Relaxed structures: Pnma PtGe(001) on P-4m2 AlGaAs2(001) [zincblende (100)]

3 cells of PtGe(001) on 4 of AlGaAs2(001), with [100] along [110]; the film is strained by +1.5% and −1.8% in the plane and +0.6% along its normal. The learned potential PET-MAD placed the film on the substrate, for up to three pairs of terminations. DFT then relaxed up to 6 Å on each side of the interface, with the rest of the substrate held and the rest of the film rigid, and the same atoms of each slab alone.

The interface (16 Al, 32 As, 16 Ga, 24 Ge and 24 Pt atoms), relaxed in r2SCAN+rVV10:
112
Lattice="3.9959 3.9959 0 -7.9918 7.9918 0 0 0 48" pbc="T T F"
Ga 0 0 7.342
Ga -3.996 3.996 7.342
As -0.003 2.283 7.391
As 0 5.709 7.394
As -3.998 6.279 7.391
As -3.996 9.705 7.394
Al -1.999 5.991 8.886
Al 1.997 5.99 8.888
Al -5.995 9.987 8.886
Al -1.999 9.986 8.888
As -2.003 3.994 10.324
As 2.004 3.992 10.323
As -5.999 7.989 10.324
As -1.992 7.988 10.323
Ga 0 0 11.737
Ga -3.996 3.996 11.737
Ga 0 3.996 11.737
Ga -3.996 7.992 11.737
As 0 1.998 13.158
As -3.996 5.994 13.158
As 0 5.994 13.158
As -3.996 9.99 13.158
Al -1.998 1.998 14.573
Al 1.998 1.998 14.573
Al -5.994 5.994 14.573
Al -1.998 5.994 14.573
As -1.998 3.996 15.988
As 1.998 3.996 15.988
As -5.994 7.992 15.988
As -1.998 7.992 15.988
Ga 0 0 17.409
Ga -3.996 3.996 17.409
Ga 0 3.996 17.409
Ga -3.996 7.992 17.409
As 0 1.998 18.83
As -3.996 5.994 18.83
As 0 5.994 18.83
As -3.996 9.99 18.83
Al -1.998 1.998 20.245
Al 1.998 1.998 20.245
Al -5.994 5.994 20.245
Al -1.998 5.994 20.245
As -1.998 3.996 21.66
As 1.998 3.996 21.66
As -5.994 7.992 21.66
As -1.998 7.992 21.66
Ga -0.012 4.041 23.048
Ga -7.977 7.977 23.072
Ga -3.997 7.952 23.083
Ga 0 7.989 23.106
As -0.033 2.042 24.407
As -0.032 5.986 24.54
As -3.92 9.949 24.473
As -3.985 5.976 24.564
Al 2 2.075 25.724
Al -1.98 1.995 25.883
Al -2.005 6.003 26.029
Al -1.977 9.893 26.019
As -6.182 8.101 27.068
As 2.141 3.982 27.25
As -1.931 3.929 27.369
As -2.003 7.912 27.56
Ga -4.244 8.401 28.465
Ga 0.145 3.643 28.6
Ge -7.903 8.064 28.849
Ge -2.932 3.309 29.553
Ge -5.047 6.224 29.636
Pt -1.319 7.769 30.1
Pt -3.578 10.035 30.22
Pt 1.434 4.984 30.306
Pt 0.071 1.981 30.379
Pt -3.033 5.38 30.941
Pt -5.757 8.22 31.032
Ge 2.226 2.781 31.378
Ge -0.661 5.404 31.398
Ge -3.298 7.934 31.552
Ge -1.471 1.741 32.463
Ge -0.426 8.189 32.563
Ge -3.068 10.881 32.61
Pt 0.953 1.509 33.262
Pt -1.762 4.155 33.327
Pt -4.465 6.748 33.323
Pt 0.29 6.116 33.797
Pt 2.869 3.59 33.89
Pt -2.47 8.793 33.966
Ge 0.343 3.579 34.542
Ge -2.328 6.25 34.577
Ge -5.006 8.914 34.571
Ge 0.118 0.721 35.678
Ge -2.546 3.385 35.678
Ge -5.21 6.049 35.678
Pt 1.552 4.838 36.332
Pt -1.111 7.502 36.332
Pt -3.775 10.166 36.332
Pt -0.438 2.832 36.959
Pt -3.102 5.496 36.959
Pt -5.765 8.16 36.959
Ge 2.082 2.696 37.611
Ge -0.582 5.36 37.611
Ge -3.245 8.024 37.611
Ge 2.353 5.627 38.802
Ge -0.311 8.291 38.802
Ge -2.975 10.955 38.802
Pt 0.868 1.483 39.447
Pt -1.796 4.147 39.447
Pt -4.46 6.811 39.447
Pt 2.829 3.439 39.868
Pt 0.165 6.103 39.868
Pt -2.499 8.767 39.868
Ge 0.354 3.626 40.662
Ge -2.31 6.29 40.662
Ge -4.974 8.954 40.662

The strained slab of Pnma PtGe(001) alone (24 Ge and 24 Pt atoms), relaxed in r2SCAN+rVV10:
48
Lattice="3.9959 3.9959 0 -7.9918 7.9918 0 0 0 25.6" pbc="T T F"
Ge 0.067 0.677 7.137
Ge -2.572 3.326 7.142
Ge -5.253 6.003 7.149
Pt 1.565 4.837 8.134
Pt -1.126 7.5 8.145
Pt -3.743 10.127 8.14
Pt -0.477 2.758 8.473
Pt -3.155 5.401 8.474
Pt -5.846 8.106 8.472
Ge -0.651 5.278 9.038
Ge -3.345 7.907 9.036
Ge 2.04 2.629 9.064
Ge 2.34 5.602 10.356
Ge -0.334 8.255 10.361
Ge -2.991 10.923 10.359
Pt 0.896 1.491 10.958
Pt -1.764 4.157 10.957
Pt -4.434 6.811 10.971
Pt 2.89 3.491 11.632
Pt 0.232 6.155 11.636
Pt -2.441 8.818 11.64
Ge 0.33 3.591 12.253
Ge -2.329 6.254 12.253
Ge -4.997 8.919 12.253
Ge 0.123 0.711 13.386
Ge -2.541 3.375 13.386
Ge -5.205 6.039 13.386
Pt 1.557 4.828 14.04
Pt -1.107 7.492 14.04
Pt -3.771 10.156 14.04
Pt -0.433 2.822 14.667
Pt -3.097 5.486 14.667
Pt -5.761 8.15 14.667
Ge 2.087 2.686 15.319
Ge -0.577 5.35 15.319
Ge -3.241 8.014 15.319
Ge 2.358 5.617 16.51
Ge -0.306 8.281 16.51
Ge -2.97 10.945 16.51
Pt 0.873 1.473 17.154
Pt -1.791 4.137 17.154
Pt -4.455 6.801 17.154
Pt 2.834 3.429 17.576
Pt 0.17 6.093 17.576
Pt -2.494 8.757 17.576
Ge 0.358 3.616 18.369
Ge -2.305 6.28 18.369
Ge -4.97 8.944 18.369
